Relaxed structures: Fm-3m Ir(111) on P63/mmc Li3P(0001)

7 cells of Ir(111) on 3 of Li3P(0001), with [2-31] along [1-100]; the film is strained by +2.0% and +2.0% in the plane and −0.8% along its normal. The learned potential PET-MAD placed the film on the substrate, for up to three pairs of terminations. DFT then relaxed up to 6 Å on each side of the interface, with the rest of the substrate held and the rest of the film rigid, and the same atoms of each slab alone.

The interface (Ir42Li54P18), relaxed in r2SCAN+rVV10:
114
Lattice="0 7.3111 0 -6.3316 -3.6555 0 0 0 48" pbc="T T F"
Li -4.22 -2.435 6.985
Li -6.33 1.22 6.985
Li -2.109 1.22 6.985
P -2.111 -1.218 8.12
P -4.222 2.437 8.12
P -0.001 2.437 8.12
Li -4.221 0 8.233
Li 0 0 8.233
Li -2.111 3.655 8.233
Li -4.223 -2.437 9.409
Li -2.112 1.218 9.409
Li -0.002 4.874 9.409
Li -2.113 -1.218 10.645
Li -4.223 2.437 10.645
Li -0.002 2.437 10.645
P -4.221 -2.437 11.883
Li -4.221 0 11.883
Li 0 0 11.883
P -2.11 1.219 11.883
Li -2.11 3.656 11.883
P 0 4.874 11.883
Li -2.11 -1.218 13.134
Li -4.221 2.437 13.134
Li 0 2.437 13.134
Li -4.221 -2.437 14.398
Li -2.11 1.219 14.398
Li 0 4.874 14.398
P -2.11 -1.218 15.649
Li -4.221 0 15.649
Li 0 0 15.649
P -4.221 2.437 15.649
P 0 2.437 15.649
Li -2.11 3.656 15.649
Li -4.221 -2.437 16.901
Li -2.11 1.219 16.901
Li 0 4.874 16.901
Li -2.11 -1.218 18.165
Li -4.221 2.437 18.165
Li 0 2.437 18.165
P -4.221 -2.437 19.416
Li -4.221 0 19.416
Li 0 0 19.416
P -2.11 1.219 19.416
Li -2.11 3.656 19.416
P 0 4.874 19.416
Li -2.11 -1.218 20.668
Li -4.221 2.437 20.668
Li 0 2.437 20.668
Li -4.221 -2.437 21.932
Li -2.11 1.219 21.932
Li 0 4.874 21.932
P -2.111 -1.209 23.185
Li -4.222 -0.001 23.176
Li -0.001 0 23.176
P -4.215 2.432 23.185
P -0.01 2.432 23.185
Li -2.112 3.655 23.176
Li -4.222 -2.438 24.312
Li -0.003 4.873 24.308
Li -2.113 1.218 24.4
Li -5.868 -0.942 25.724
Li -4.7 2.7 25.724
Li -2.104 5.552 25.725
P -4.223 -2.439 26.717
P -0.004 4.872 26.717
Li -4.698 0.57 28.279
Li -1.381 3.769 28.278
Li -0.274 6.606 28.286
Li -5.752 -1.823 28.42
Li -2.926 -1.435 28.423
Li -4.007 3.236 28.42
P -2.118 1.212 28.866
Ir -1.807 -0.378 30.54
Ir -3.651 1.739 30.537
Ir -0.893 2.278 30.538
Ir -4.56 -0.899 30.617
Ir -5.397 3.813 30.618
Ir -2.726 4.387 30.62
Ir -0.008 4.869 30.601
Ir -4.229 -2.44 32.784
Ir -6.043 -0.341 32.766
Ir -3.316 0.171 32.763
Ir -0.613 0.698 32.763
Ir -5.137 2.25 32.763
Ir -2.423 2.775 32.762
Ir -1.504 5.39 32.766
Ir -5.738 -1.915 34.943
Ir -3.024 -1.394 34.941
Ir -2.12 1.217 34.942
Ir -3.929 3.307 34.943
Ir -4.823 0.705 34.954
Ir -1.212 3.816 34.955
Ir -0.323 6.443 34.954
Ir -4.528 -0.874 37.149
Ir -1.814 -0.352 37.149
Ir -3.623 1.737 37.149
Ir -0.91 2.259 37.149
Ir -5.432 3.826 37.149
Ir -2.719 4.348 37.149
Ir -0.005 4.87 37.149
Ir -6.035 -0.354 39.333
Ir -3.322 0.168 39.333
Ir -0.608 0.69 39.333
Ir -5.131 2.257 39.333
Ir -2.417 2.779 39.333
Ir -4.226 4.868 39.333
Ir -1.513 5.39 39.333
Ir -5.734 -1.923 41.466
Ir -3.021 -1.401 41.466
Ir -4.83 0.688 41.466
Ir -2.116 1.21 41.466
Ir -3.925 3.299 41.466
Ir -1.212 3.821 41.466
Ir -0.307 6.432 41.466

The strained slab of Fm-3m Ir(111) alone (Ir42), relaxed in r2SCAN+rVV10:
42
Lattice="0 7.3111 0 -6.3316 -3.6555 0 0 0 24" pbc="T T F"
Ir -4.539 -0.875 6.586
Ir -1.826 -0.352 6.586
Ir -3.635 1.736 6.586
Ir -0.921 2.259 6.586
Ir -5.444 3.825 6.586
Ir -2.73 4.347 6.586
Ir -0.017 4.87 6.586
Ir -4.236 -2.438 8.723
Ir -6.045 -0.35 8.723
Ir -3.332 0.173 8.723
Ir -0.618 0.695 8.723
Ir -5.141 2.262 8.723
Ir -2.427 2.784 8.723
Ir -1.522 5.395 8.723
Ir -5.748 -1.915 10.905
Ir -3.035 -1.392 10.905
Ir -4.844 0.697 10.905
Ir -2.13 1.219 10.905
Ir -3.939 3.308 10.905
Ir -1.226 3.83 10.905
Ir -0.321 6.441 10.905
Ir -4.538 -0.873 13.111
Ir -1.824 -0.35 13.111
Ir -3.633 1.739 13.111
Ir -0.92 2.261 13.111
Ir -5.442 3.827 13.111
Ir -2.729 4.35 13.111
Ir -0.015 4.872 13.111
Ir -4.236 -2.442 15.295
Ir -6.045 -0.353 15.295
Ir -3.332 0.169 15.295
Ir -0.618 0.692 15.295
Ir -5.141 2.258 15.295
Ir -2.427 2.781 15.295
Ir -1.523 5.392 15.295
Ir -5.744 -1.922 17.428
Ir -3.031 -1.399 17.428
Ir -4.84 0.69 17.428
Ir -2.126 1.212 17.428
Ir -3.935 3.301 17.428
Ir -1.222 3.823 17.428
Ir -0.317 6.434 17.428
